Relaxed structures from a DFT study of Ga on Al's site in Al7BN8 (Cm)

They can include metastable forms and reference structures, such as a clean host or a free molecule. Learned potentials proposed many of the starting structures, and made any amorphous part.

A periodic cell (Al41B6GaN48, charge +3, atomic moments summing to 0.7 μB), relaxed in r2SCAN:
96
Lattice="9.7657 0 0.0055 4.8829 -9.1373 0.0027 -0.0177 0 -10.5579" pbc="T T T"
Al 5.074 -0.029 -10.552
Al 9.93 -6.133 -10.457
N 8.011 -3.093 -10.533
Al 9.893 -3.072 -10.535
Ga 7.237 -7.864 -9.694
N 10.522 -7.658 -9.672
Al 12.361 -7.623 -9.668
Al 2.473 -1.558 -9.656
N 5.416 -7.664 -9.644
N 8.181 -6.13 -9.616
Al 2.524 -4.615 -9.638
N 5.514 -4.568 -9.64
N 10.413 -4.58 -9.594
N 5.471 -1.578 -9.626
Al 7.357 -1.563 -9.65
N 10.368 -1.508 -9.636
Al 7.353 -4.41 -9.454
N 8.238 -6.835 -8.355
Al 10.035 -7.526 -7.93
Al 4.942 -4.562 -7.854
Al 9.787 -1.554 -7.87
Al 4.939 -7.607 -7.823
N 12.811 -7.483 -7.785
N 3.055 -4.706 -7.8
Al 9.838 -4.508 -7.823
N 7.889 -1.582 -7.8
Al 4.944 -1.495 -7.848
N 2.99 -1.404 -7.76
N 7.913 -4.22 -7.688
N 10.357 -9.074 -7.021
Al 12.228 -9.11 -6.975
N 5.563 -6.092 -7.013
B 12.244 -6.067 -6.981
N 10.631 -6.034 -7.002
Al 7.365 -5.846 -6.988
Al 2.487 -3.116 -6.958
N 5.677 -3.014 -7.006
B 7.333 -2.959 -6.957
N 10.425 -3.013 -6.966
N 0.848 -0.043 -6.999
B 2.291 -0.444 -6.778
N 12.741 -6.096 -5.398
N 7.849 -3.002 -5.368
N 2.942 -0.081 -5.441
Al 4.865 -6.093 -5.287
N 8.012 -6.108 -5.314
Al 9.894 -6.093 -5.267
Al 4.99 -3.044 -5.256
Al 9.745 -3.038 -5.255
Al 4.867 -0.011 -5.292
N 7.976 0 -5.254
N 3.117 -3.074 -5.243
Al 0.066 -0.021 -5.23
Al 7.335 -7.616 -4.482
N 5.475 -7.602 -4.382
N 10.336 -7.644 -4.365
Al 12.226 -7.646 -4.372
Al 2.467 -4.56 -4.365
N 5.494 -4.602 -4.374
Al 7.367 -4.579 -4.43
N 5.465 -1.495 -4.363
N 10.348 -4.554 -4.347
Al 2.47 -1.625 -4.319
Al 7.344 -1.483 -4.346
N 10.368 -1.548 -4.338
Al 4.91 -7.672 -2.611
Al 9.83 -7.614 -2.586
N 7.874 -7.471 -2.591
N 7.881 -4.776 -2.561
Al 9.831 -4.607 -2.573
Al 4.915 -4.542 -2.611
Al 4.947 -1.552 -2.584
Al 9.816 -1.539 -2.571
N 12.774 -7.756 -2.527
N 3.01 -4.464 -2.522
N 3.03 -1.675 -2.511
N 7.903 -1.427 -2.515
B 7.201 -6.12 -2.236
N 5.748 -6.116 -1.799
N 5.691 -0.015 -1.76
N 10.373 -6.112 -1.67
Al 12.244 -6.112 -1.706
B 2.443 -3.08 -1.719
N 5.532 -3.07 -1.722
Al 7.361 -3.079 -1.699
N 10.571 -3.071 -1.732
N 0.655 -0.011 -1.726
Al 2.481 -0.033 -1.748
B 7.325 -0.032 -1.736
N 7.866 -0.049 -0.153
N 2.989 -3.075 -0.122
Al 5.027 -6.078 -0.014
N 12.936 -6.098 0.002
Al 4.886 -3.062 -0.007
N 3.189 -0.066 -0.017
Al 9.727 -0.065 -0.033

A periodic cell (Al41B6GaN48), relaxed in r2SCAN:
96
Lattice="9.7657 0 0.0055 4.8829 -9.1373 0.0027 -0.0177 0 -10.5579" pbc="T T T"
Al 4.869 -3.045 -10.552
Al 5.004 -6.089 -10.538
N 12.892 -6.093 -10.529
N 8.012 -3.045 -10.531
Al 9.889 -3.046 -10.529
N 3.13 -0.005 -10.536
Al 5.004 -0.002 -10.536
N 5.504 -7.641 -9.67
Al 7.378 -7.649 -9.646
N 10.36 -7.588 -9.633
Al 12.237 -7.581 -9.649
Al 2.488 -4.601 -9.647
N 10.373 -4.596 -9.631
N 5.489 -4.543 -9.633
Al 7.371 -4.537 -9.643
Al 7.37 -1.556 -9.642
Al 2.487 -1.491 -9.645
N 5.49 -1.548 -9.633
N 10.37 -1.496 -9.63
Ga 4.93 -7.608 -7.852
Al 9.831 -7.628 -7.85
Al 4.946 -4.574 -7.857
Al 9.832 -4.557 -7.853
Al 4.951 -1.512 -7.855
Al 9.833 -1.54 -7.852
N 7.912 -7.746 -7.795
N 12.738 -7.48 -7.793
N 3.029 -4.696 -7.803
N 7.918 -4.442 -7.798
N 7.917 -1.645 -7.797
N 3.039 -1.404 -7.801
N 5.551 -6.061 -6.975
Al 7.387 -6.091 -6.976
N 10.576 -6.088 -7.01
B 12.204 -6.097 -6.997
Al 2.496 -3.048 -6.982
N 5.703 -3.043 -7.014
B 7.333 -3.047 -6.995
N 10.422 -3.049 -6.989
N 0.84 -0.032 -6.999
B 2.456 -0.008 -6.996
N 5.532 -0.002 -6.988
Al 7.368 -0.004 -6.975
N 12.743 -6.095 -5.391
N 7.862 -3.048 -5.397
N 2.985 -0.003 -5.392
Al 4.876 -6.089 -5.27
N 3.137 -3.046 -5.256
Al 5.014 -3.048 -5.255
Al 9.762 -3.047 -5.272
Al 0.132 -0.002 -5.252
Al 4.88 -0.003 -5.27
N 8.021 -0.001 -5.255
N 8.022 -6.093 -5.249
Al 9.897 -6.092 -5.25
N 5.498 -7.588 -4.355
Al 7.38 -7.584 -4.363
N 10.382 -7.64 -4.351
Al 12.262 -7.649 -4.36
N 5.498 -4.593 -4.351
Al 7.379 -4.603 -4.363
Al 2.496 -4.537 -4.367
N 10.382 -4.543 -4.352
Al 2.495 -1.557 -4.365
N 10.379 -1.551 -4.35
N 5.499 -1.5 -4.353
Al 7.38 -1.492 -4.363
Al 4.961 -7.626 -2.576
Al 9.843 -7.604 -2.573
Al 4.96 -4.555 -2.576
Al 9.843 -4.579 -2.574
Al 4.961 -1.535 -2.575
Al 9.844 -1.514 -2.574
N 12.808 -7.742 -2.515
N 7.925 -7.49 -2.516
N 7.926 -4.694 -2.518
N 3.043 -4.444 -2.52
N 3.043 -1.652 -2.521
N 7.926 -1.4 -2.518
N 5.711 -6.088 -1.737
B 7.342 -6.091 -1.716
N 10.431 -6.091 -1.712
Al 12.271 -6.092 -1.698
B 2.459 -3.048 -1.719
N 5.548 -3.045 -1.71
Al 7.388 -3.047 -1.698
N 10.594 -3.045 -1.729
N 0.666 -0.002 -1.72
Al 2.507 -0.003 -1.702
N 5.713 0 -1.734
B 7.343 -0.001 -1.717
N 7.873 -6.09 -0.119
N 2.987 -3.046 -0.121
N 7.869 -0.001 -0.115
Al 9.768 -6.089 0.003
Al 0.003 -0.003 -0.006

A periodic cell (Al41B6GaN48, charge +2), relaxed in r2SCAN:
96
Lattice="9.7657 0 0.0055 4.8829 -9.1373 0.0027 -0.0177 0 -10.5579" pbc="T T T"
Al 9.806 -6.096 -10.533
N 12.929 -6.14 -10.461
N 8.029 -3.086 -10.54
Al 5.044 -0.005 -10.536
N 5.609 -7.642 -9.782
Al 12.363 -7.733 -9.696
Al 7.465 -7.65 -9.703
Al 7.343 -1.613 -9.686
Al 2.499 -1.473 -9.653
N 10.478 -7.603 -9.59
Al 2.489 -4.625 -9.62
N 5.485 -4.555 -9.619
Al 7.384 -4.564 -9.648
N 10.39 -4.593 -9.616
N 5.481 -1.561 -9.649
N 10.381 -1.506 -9.643
Ga 5.138 -7.444 -8.017
Al 9.639 -1.606 -7.962
N 13.114 -8.126 -7.892
Al 9.817 -4.503 -7.866
Al 5.036 -1.524 -7.869
N 7.995 -7.756 -7.78
Al 9.967 -7.576 -7.827
Al 4.944 -4.545 -7.846
N 7.923 -4.485 -7.8
N 7.776 -1.836 -7.821
N 3.084 -1.302 -7.777
N 3.003 -4.648 -7.713
N 14.512 -9.055 -7.184
B 7.893 -9.106 -7.003
N 10.438 -9.126 -6.973
Al 7.423 -6.077 -6.957
N 5.578 -6.021 -6.966
N 10.632 -5.996 -6.952
N 5.658 -3.064 -6.985
B 7.293 -3.102 -7.022
N 10.406 -2.969 -7.007
Al 2.477 -2.924 -6.951
Al 7.381 -0.233 -6.895
B 12.093 -5.642 -6.73
N 7.907 -9.107 -5.472
N 12.718 -6.004 -5.385
N 7.839 -3.05 -5.388
Al 4.868 -6.06 -5.272
Al 9.733 -3.008 -5.277
Al 9.842 -9.121 -5.223
Al 14.562 -9.091 -5.245
N 8.008 -6.076 -5.239
Al 9.86 -6.049 -5.191
N 3.103 -3.01 -5.239
Al 4.979 -3.041 -5.235
N 7.848 -0.01 -5.143
N 5.469 -7.591 -4.415
Al 7.364 -7.571 -4.383
Al 2.485 -1.511 -4.376
N 10.366 -1.473 -4.424
N 10.352 -7.593 -4.33
Al 12.208 -7.607 -4.319
N 5.479 -4.583 -4.349
Al 7.362 -4.587 -4.349
Al 2.48 -4.461 -4.284
N 10.373 -4.494 -4.34
N 5.455 -1.508 -4.329
Al 7.323 -1.537 -4.299
Al 4.968 -7.623 -2.601
Al 9.839 -4.581 -2.557
Al 4.965 -4.549 -2.571
Al 4.939 -1.54 -2.552
Al 9.846 -1.506 -2.609
N 12.825 -7.723 -2.514
Al 9.838 -7.598 -2.549
N 7.922 -7.495 -2.541
N 7.928 -4.714 -2.518
N 3.048 -4.437 -2.472
N 3.028 -1.649 -2.527
N 7.933 -1.431 -2.515
N 5.729 -6.087 -1.768
B 7.359 -6.089 -1.752
N 0.679 -0.002 -1.756
N 10.451 -6.09 -1.694
Al 12.29 -6.106 -1.659
Al 7.392 -3.069 -1.696
B 2.448 -3.048 -1.718
N 5.549 -3.047 -1.7
N 10.601 -3.037 -1.749
Al 2.513 0 -1.717
N 5.722 -0.003 -1.738
B 7.358 -0.045 -1.729
N 7.897 -0.08 -0.194
N 7.928 -6.096 -0.12
N 2.981 -3.058 -0.079
Al 5.06 -6.077 -0.025
Al 4.876 -3.06 0.003
Al 9.922 -3.059 0.003
Al 0.032 -0.033 -0.048
N 3.192 -0.012 0.002

A periodic cell (Al41B6GaN48, charge -2), relaxed in r2SCAN:
96
Lattice="9.7657 0 0.0055 4.8829 -9.1373 0.0027 -0.0177 0 -10.5579" pbc="T T T"
Al 5.005 -6.083 -10.554
N 7.993 -9.125 -10.515
N 7.993 -3.049 -10.512
Al 9.87 -3.026 -10.526
Al 4.983 -0.013 -10.53
N 5.506 -7.627 -9.66
N 10.364 -7.591 -9.653
Al 12.246 -7.581 -9.714
Al 2.494 -4.59 -9.711
Al 7.378 -7.628 -9.635
N 10.374 -4.581 -9.647
N 5.493 -4.546 -9.625
Al 7.372 -4.546 -9.633
N 5.48 -1.552 -9.615
Al 7.361 -1.563 -9.612
Al 2.477 -1.47 -9.612
N 10.36 -1.482 -9.612
Al 9.834 -7.621 -7.868
N 12.737 -7.49 -7.868
N 3.031 -4.67 -7.877
Al 9.833 -4.552 -7.868
N 7.915 -7.735 -7.787
Ga 4.925 -7.592 -7.838
Al 4.943 -4.576 -7.847
N 7.919 -4.438 -7.791
N 7.914 -1.643 -7.769
Al 4.949 -1.507 -7.838
Al 9.831 -1.531 -7.835
N 3.037 -1.395 -7.77
N 10.553 -6.083 -7.053
B 12.208 -6.091 -7.072
N 10.421 -9.127 -6.985
Al 12.262 -9.104 -6.959
Al 7.38 -6.084 -6.953
Al 2.505 -3.074 -6.965
N 5.705 -3.034 -7.004
B 7.342 -3.033 -6.972
N 10.427 -3.05 -6.99
N 0.842 -0.029 -6.986
B 2.465 -0.01 -6.972
N 5.541 -6.052 -6.934
N 12.71 -6.089 -5.608
N 7.883 -3.033 -5.392
N 3.006 -0.006 -5.389
Al 9.79 -9.12 -5.253
Al 9.935 -6.086 -5.257
Al 9.79 -3.055 -5.258
Al 5.012 -9.133 -5.236
N 12.904 -9.089 -5.23
Al 4.811 -6.082 -5.192
N 8.046 -6.087 -5.242
N 3.139 -3.084 -5.232
Al 5.014 -3.044 -5.242
N 5.532 -7.607 -4.36
N 5.533 -4.563 -4.354
Al 2.505 -1.573 -4.351
Al 7.398 -7.58 -4.349
N 10.41 -7.626 -4.349
Al 12.336 -7.505 -4.277
Al 2.572 -4.668 -4.283
Al 7.397 -4.596 -4.347
N 10.411 -4.545 -4.347
N 5.504 -1.492 -4.347
Al 7.389 -1.465 -4.349
N 10.384 -1.548 -4.343
Al 4.863 -7.55 -2.604
Al 9.889 -7.61 -2.567
Al 4.863 -4.62 -2.604
Al 9.889 -4.562 -2.566
Al 4.943 -1.555 -2.566
Al 9.826 -1.484 -2.565
N 7.958 -7.472 -2.506
N 7.958 -4.703 -2.505
N 3.032 -1.57 -2.512
N 7.917 -1.469 -2.509
N 12.747 -7.954 -2.409
N 2.984 -4.218 -2.414
Al 12.363 -6.085 -1.894
N 5.527 -9.091 -1.723
Al 7.37 -9.088 -1.696
N 5.761 -6.084 -1.718
B 7.367 -6.085 -1.72
N 10.477 -6.086 -1.727
N 5.529 -3.083 -1.717
Al 7.372 -3.087 -1.694
B 2.452 -2.965 -1.689
N 10.566 -2.99 -1.706
B 7.331 -0.071 -1.689
N 5.683 -0.045 -1.71
N 7.905 -6.083 -0.101
N 2.985 -2.986 -0.076
N 7.866 -0.046 -0.076
Al 4.879 -9.126 -0.003
Al 9.802 -6.083 -0.022
N 12.916 -6.087 -0.049
Al 4.881 -3.047 0.003

A periodic cell (Al41B6GaN48, charge -1, atomic moments summing to 0.4 μB), relaxed in r2SCAN:
96
Lattice="9.7657 0 0.0055 4.8829 -9.1373 0.0027 -0.0177 0 -10.5579" pbc="T T T"
Al 4.867 -3.044 -10.553
N 8.003 -9.129 -10.522
Al 5.005 -6.083 -10.543
N 8.002 -3.046 -10.52
Al 9.879 -3.032 -10.525
Al 4.993 -0.006 -10.531
N 5.506 -7.631 -9.662
Al 12.244 -7.578 -9.68
Al 2.492 -4.593 -9.677
Al 7.379 -7.633 -9.638
N 10.363 -7.588 -9.642
N 10.375 -4.585 -9.639
N 5.491 -4.542 -9.626
Al 7.372 -4.539 -9.636
Al 7.366 -1.558 -9.626
Al 2.482 -1.477 -9.627
N 5.485 -1.548 -9.623
N 10.365 -1.484 -9.62
Al 9.833 -7.621 -7.858
Al 9.833 -4.552 -7.86
N 7.914 -7.737 -7.789
Ga 4.929 -7.597 -7.841
N 12.739 -7.483 -7.83
N 3.031 -4.681 -7.839
Al 4.947 -4.573 -7.849
N 7.919 -4.436 -7.792
N 7.916 -1.642 -7.781
Al 4.95 -1.507 -7.846
Al 9.833 -1.533 -7.843
N 3.038 -1.395 -7.784
N 10.418 -9.131 -6.985
Al 12.257 -9.121 -6.965
Al 7.384 -6.084 -6.962
N 10.564 -6.082 -7.031
B 12.206 -6.09 -7.034
Al 2.502 -3.058 -6.973
N 5.704 -3.035 -7.007
B 7.34 -3.037 -6.981
N 10.425 -3.047 -6.988
N 0.841 -0.029 -6.99
B 2.463 -0.008 -6.98
N 5.546 -6.054 -6.947
N 12.726 -6.089 -5.512
N 7.876 -3.037 -5.393
N 2.997 -0.002 -5.389
Al 9.778 -9.126 -5.259
Al 9.918 -6.087 -5.252
Al 9.779 -3.049 -5.264
Al 5.014 -9.135 -5.242
N 12.903 -9.11 -5.24
Al 4.845 -6.082 -5.222
N 8.037 -6.087 -5.242
N 3.138 -3.063 -5.243
Al 5.015 -3.04 -5.248
N 5.518 -7.599 -4.357
Al 7.391 -7.579 -4.355
N 5.518 -4.57 -4.353
Al 7.39 -4.596 -4.354
Al 2.501 -1.562 -4.356
Al 7.385 -1.476 -4.354
N 10.402 -7.63 -4.347
Al 12.305 -7.577 -4.319
Al 2.539 -4.596 -4.324
N 10.402 -4.542 -4.347
N 5.503 -1.492 -4.348
N 10.382 -1.547 -4.344
Al 4.91 -7.578 -2.591
Al 9.869 -7.604 -2.567
Al 4.911 -4.591 -2.59
Al 9.869 -4.567 -2.568
Al 4.951 -1.545 -2.568
Al 9.834 -1.493 -2.567
N 12.774 -7.866 -2.452
N 7.945 -7.476 -2.51
N 7.946 -4.698 -2.511
N 3.01 -4.307 -2.456
N 3.037 -1.602 -2.515
N 7.921 -1.436 -2.511
Al 12.327 -6.086 -1.798
N 5.537 -9.106 -1.722
Al 7.379 -9.108 -1.695
N 5.741 -6.083 -1.722
B 7.362 -6.085 -1.715
N 10.463 -6.085 -1.72
N 5.537 -3.067 -1.714
Al 7.38 -3.067 -1.694
B 2.455 -3 -1.701
N 10.578 -3.012 -1.716
N 5.696 -0.022 -1.72
B 7.336 -0.037 -1.7
N 7.894 -6.083 -0.108
N 2.986 -3.012 -0.095
N 7.867 -0.022 -0.092
Al 4.883 -9.128 -0.003
Al 9.791 -6.084 -0.01
N 12.913 -6.087 -0.013

A periodic cell (Al41B6GaN48), relaxed in r2SCAN:
96
Lattice="9.7657 0 0.0055 4.8829 -9.1373 0.0027 -0.0177 0 -10.5579" pbc="T T T"
Al 5.001 -6.092 -10.538
N 12.893 -6.091 -10.535
N 8.009 -3.051 -10.537
Al 9.883 -3.05 -10.534
N 3.07 -0.003 -10.53
Ga 4.991 -0.001 -10.542
N 5.476 -7.638 -9.636
Al 7.355 -7.643 -9.639
N 10.384 -7.558 -9.614
Al 12.26 -7.582 -9.642
Al 2.486 -4.604 -9.648
N 10.372 -4.594 -9.636
N 5.488 -4.548 -9.638
Al 7.368 -4.54 -9.646
N 5.498 -1.582 -9.617
Al 7.375 -1.56 -9.645
Al 2.471 -1.5 -9.641
N 10.358 -1.503 -9.632
Al 4.946 -7.606 -7.856
Al 4.95 -4.583 -7.86
Al 9.833 -4.557 -7.858
Al 4.949 -1.517 -7.851
Al 9.828 -1.536 -7.852
N 7.913 -7.743 -7.799
Al 9.83 -7.624 -7.848
N 12.799 -7.492 -7.794
N 3.032 -4.697 -7.803
N 7.915 -4.447 -7.801
N 7.915 -1.653 -7.797
N 3.032 -1.401 -7.801
N 5.537 -6.094 -6.995
Al 7.377 -6.093 -6.981
N 10.585 -6.088 -7.012
B 12.214 -6.093 -6.993
N 5.701 -3.051 -7.013
B 7.332 -3.05 -6.996
Al 2.494 -3.05 -6.982
N 10.42 -3.047 -6.991
N 0.82 -0.001 -7.019
B 2.449 -0.004 -6.999
N 5.539 -0.002 -6.996
Al 7.381 -0.003 -6.981
N 12.746 -6.093 -5.396
N 7.861 -3.051 -5.398
N 2.98 -0.004 -5.4
Al 4.88 -6.094 -5.278
N 8.02 -6.094 -5.257
Al 9.896 -6.091 -5.257
Al 5.013 -3.05 -5.258
N 3.136 -3.049 -5.258
Al 9.76 -3.047 -5.275
Al 0.129 -0.003 -5.261
Al 4.88 -0.002 -5.279
N 8.017 -0.002 -5.253
N 5.497 -7.592 -4.36
Al 7.377 -7.584 -4.369
N 10.377 -7.638 -4.359
Al 12.259 -7.647 -4.365
N 5.495 -4.596 -4.355
Al 7.377 -4.607 -4.367
Al 2.494 -4.539 -4.369
N 10.379 -4.544 -4.354
Al 2.495 -1.559 -4.371
N 10.38 -1.55 -4.356
N 5.496 -1.502 -4.362
Al 7.378 -1.495 -4.367
Al 4.959 -7.627 -2.582
Al 9.843 -7.601 -2.581
Al 4.959 -4.561 -2.578
Al 9.84 -4.58 -2.577
Al 4.959 -1.539 -2.584
Al 9.841 -1.515 -2.579
N 12.812 -7.74 -2.523
N 7.926 -7.495 -2.522
N 7.922 -4.698 -2.521
N 3.041 -4.446 -2.523
N 3.042 -1.65 -2.524
N 7.929 -1.406 -2.525
N 5.728 -0.001 -1.774
N 5.712 -6.094 -1.737
B 7.341 -6.096 -1.721
N 10.429 -6.091 -1.713
Al 12.271 -6.096 -1.701
B 2.457 -3.05 -1.723
N 5.544 -3.047 -1.714
Al 7.386 -3.048 -1.703
N 10.594 -3.046 -1.733
N 0.658 -0.002 -1.723
Al 2.496 -0.003 -1.709
B 7.351 -0.001 -1.722
N 7.868 -6.097 -0.12
N 2.984 -3.047 -0.122
N 7.869 -0.003 -0.127
Al 9.766 -6.089 0.003
Al 4.882 -3.053 0.002
Al 0.006 -0.002 -0.004

A periodic cell (Al41B6GaN48, charge +2), relaxed in r2SCAN:
96
Lattice="9.7657 0 0.0055 4.8829 -9.1373 0.0027 -0.0177 0 -10.5579" pbc="T T T"
Al 5.032 -6.078 -10.529
Al 9.774 -6.061 -10.537
N 12.927 -6.082 -10.53
Al 4.89 -3.077 -10.54
N 8.044 -3.057 -10.533
Al 9.915 -3.059 -10.526
Al 0.058 0 -10.542
Ga 5.326 -0.001 -10.332
N 5.552 -7.648 -9.656
Al 7.438 -7.599 -9.694
Al 2.555 -1.54 -9.697
N 10.436 -1.489 -9.654
N 10.457 -7.501 -9.552
Al 12.338 -7.523 -9.588
Al 2.513 -4.6 -9.634
N 10.401 -4.588 -9.615
N 5.52 -4.549 -9.617
Al 7.397 -4.54 -9.631
N 5.573 -1.637 -9.555
Al 7.454 -1.615 -9.591
Al 5.001 -7.606 -7.855
Al 9.884 -1.531 -7.852
N 7.943 -7.75 -7.847
Al 9.855 -7.613 -7.792
N 12.851 -7.502 -7.775
N 3.054 -4.71 -7.794
Al 4.972 -4.578 -7.84
Al 9.855 -4.559 -7.837
N 7.938 -4.429 -7.792
N 7.967 -1.637 -7.778
Al 4.972 -1.525 -7.794
N 3.061 -1.39 -7.85
N 5.559 -6.091 -6.991
Al 7.395 -6.079 -7.005
N 10.603 -6.092 -6.973
B 12.227 -6.089 -6.964
Al 2.512 -3.06 -7.008
B 7.344 -3.051 -6.967
N 5.72 -3.044 -6.975
N 10.441 -3.045 -6.988
N 0.843 0.001 -7.023
B 2.457 -0.001 -7.025
N 5.553 0 -6.951
Al 7.4 -0.001 -6.966
N 12.725 -6.105 -5.374
N 7.843 -3.036 -5.377
N 2.974 -0.001 -5.42
Al 4.856 -6.08 -5.289
N 8.027 -6.084 -5.283
N 3.144 -3.055 -5.286
Al 9.74 -3.058 -5.286
Al 0.094 0 -5.276
Al 9.899 -6.099 -5.22
Al 5.016 -3.04 -5.223
Al 4.869 -0.001 -5.231
N 7.989 -0.001 -5.23
Al 7.322 -7.559 -4.451
Al 2.439 -1.58 -4.454
N 5.457 -7.587 -4.39
Al 7.366 -4.604 -4.376
Al 2.484 -4.536 -4.379
N 10.34 -1.551 -4.388
Al 12.245 -7.662 -4.331
N 5.486 -4.598 -4.347
N 10.369 -4.54 -4.344
Al 7.364 -1.478 -4.333
N 10.35 -7.661 -4.245
N 5.469 -1.477 -4.249
Al 5.041 -7.585 -2.599
N 7.748 -7.393 -2.601
Al 9.821 -4.598 -2.575
Al 4.939 -4.54 -2.578
N 2.864 -1.746 -2.603
Al 9.926 -1.553 -2.597
N 12.85 -7.801 -2.468
Al 9.601 -7.512 -2.543
N 7.902 -4.667 -2.528
N 3.021 -4.472 -2.53
Al 4.718 -1.626 -2.547
N 7.97 -1.34 -2.471
Al 2.475 -0.001 -1.871
B 7.285 -6.043 -1.777
B 2.402 -3.097 -1.78
N 10.424 -6.125 -1.7
Al 12.272 -6.115 -1.682
N 5.685 -6.043 -1.726
N 10.568 -3.094 -1.723
N 5.541 -3.011 -1.703
Al 7.389 -3.024 -1.685
N 0.646 0.001 -1.726
B 7.891 -0.001 -1.725
N 4.591 0 -1.458
N 3.265 -0.001 -0.203
N 7.898 -6.077 -0.139
N 3.015 -3.063 -0.141
N 7.882 -0.001 -0.15

A periodic cell (Al41B6GaN48, charge -2), relaxed in r2SCAN:
96
Lattice="9.7657 0 0.0055 4.8829 -9.1373 0.0027 -0.0177 0 -10.5579" pbc="T T T"
Ga 9.851 -9.116 -10.539
Al 4.977 -6.101 -10.537
N 12.87 -6.074 -10.522
N 3.045 -0.004 -10.52
N 5.484 -4.55 -9.658
Al 7.368 -4.536 -9.715
Al 7.377 -1.547 -9.712
N 5.46 -7.64 -9.619
Al 7.339 -7.649 -9.613
Al 12.245 -7.559 -9.616
N 10.368 -7.538 -9.602
Al 2.481 -4.583 -9.645
N 10.369 -4.574 -9.631
N 5.497 -1.568 -9.638
Al 2.469 -1.504 -9.637
N 10.359 -1.502 -9.627
Al 4.944 -4.574 -7.878
N 7.909 -4.454 -7.878
Al 9.822 -4.541 -7.853
N 7.909 -1.626 -7.874
Al 4.943 -1.51 -7.87
N 7.906 -7.736 -7.775
Al 4.938 -7.598 -7.841
Al 9.823 -7.614 -7.837
N 12.791 -7.483 -7.769
N 3.026 -4.689 -7.8
Al 9.819 -1.538 -7.848
N 3.027 -1.396 -7.798
N 5.674 -3.043 -7.06
B 7.333 -3.041 -7.078
N 5.695 -9.13 -7.01
B 7.335 -9.127 -6.978
N 5.538 -6.078 -6.999
Al 7.381 -6.053 -6.969
N 10.579 -6.081 -7.006
B 12.219 -6.093 -6.977
Al 2.484 -3.043 -6.963
N 10.409 -3.04 -6.963
N 5.535 0.001 -7
Al 7.38 -0.026 -6.969
N 7.828 -3.04 -5.613
N 7.875 -9.124 -5.4
N 12.76 -6.095 -5.396
Al 4.9 -6.072 -5.268
N 3.155 -3.041 -5.254
Al 5.046 -3.044 -5.269
Al 4.9 -0.007 -5.268
Al 5.003 -9.135 -5.249
Al 9.888 -6.078 -5.248
N 8.013 -6.04 -5.236
Al 9.695 -3.041 -5.208
N 8.011 -0.037 -5.235
Al 12.261 -7.661 -4.355
N 5.496 -7.582 -4.358
Al 7.381 -7.554 -4.358
N 10.375 -7.631 -4.359
N 5.521 -4.582 -4.358
N 10.411 -4.559 -4.362
Al 2.511 -4.534 -4.357
Al 2.508 -1.55 -4.359
N 5.519 -1.502 -4.362
N 10.409 -1.521 -4.366
Al 7.448 -4.457 -4.285
Al 7.447 -1.623 -4.287
Al 4.934 -7.645 -2.578
Al 9.818 -7.567 -2.577
Al 5.002 -4.564 -2.576
Al 9.738 -4.499 -2.61
Al 9.74 -1.579 -2.612
Al 4.998 -1.519 -2.582
N 12.793 -7.656 -2.519
N 7.91 -7.561 -2.516
N 3.072 -4.425 -2.515
N 3.068 -1.656 -2.516
N 7.858 -4.911 -2.419
N 7.866 -1.175 -2.422
Al 7.473 -3.041 -1.905
N 10.578 -9.08 -1.753
B 12.217 -9.057 -1.702
B 7.327 -6.164 -1.694
N 5.676 -6.139 -1.717
N 10.403 -6.04 -1.725
Al 12.247 -6.04 -1.702
B 2.478 -3.041 -1.726
N 5.586 -3.038 -1.735
N 10.639 -3.038 -1.717
N 0.632 -0.038 -1.736
Al 2.472 -0.041 -1.711
N 12.744 -9.079 -0.083
N 7.86 -6.141 -0.083
N 3.013 -3.038 -0.109
N 8.027 -3.043 -0.062
Al 9.756 -6.07 -0.004
Al 4.913 -3.047 -0.029
Al 9.896 -3.039 0.005
Al 9.76 -0.002 -0.005
